Relaxed crystal structures

Zr3RhN (Cmcm), relaxed in r2SCAN:
{"group": "Cmcm", "cell": {"a": 3.284, "b": 11.532, "c": 8.9}, "sites": [["Zr", "4c", 0, 0.0582, 0.25], ["Zr", "8f", 0, 0.371, 0.0596], ["Rh", "4c", 0, 0.7477, 0.25], ["N", "4a", 0, 0, 0]]}

Ba3PbN (P63/mmc), relaxed in r2SCAN:
{"group": "P6_3/mmc", "cell": {"a": 7.771, "c": 6.748}, "sites": [["Ba", "6h", 0.8442, 0.6884, 0.25], ["Pb", "2c", "1/3", "2/3", 0.25], ["N", "2a", 0, 0, 0]]}

La3AgN (Cmcm), relaxed in r2SCAN:
{"group": "Cmcm", "cell": {"a": 3.753, "b": 13.743, "c": 10.193}, "sites": [["La", "4c", 0, 0.0571, 0.25], ["La", "8f", 0, 0.381, 0.0568], ["Ag", "4c", 0, 0.7488, 0.25], ["N", "4a", 0, 0, 0]]}
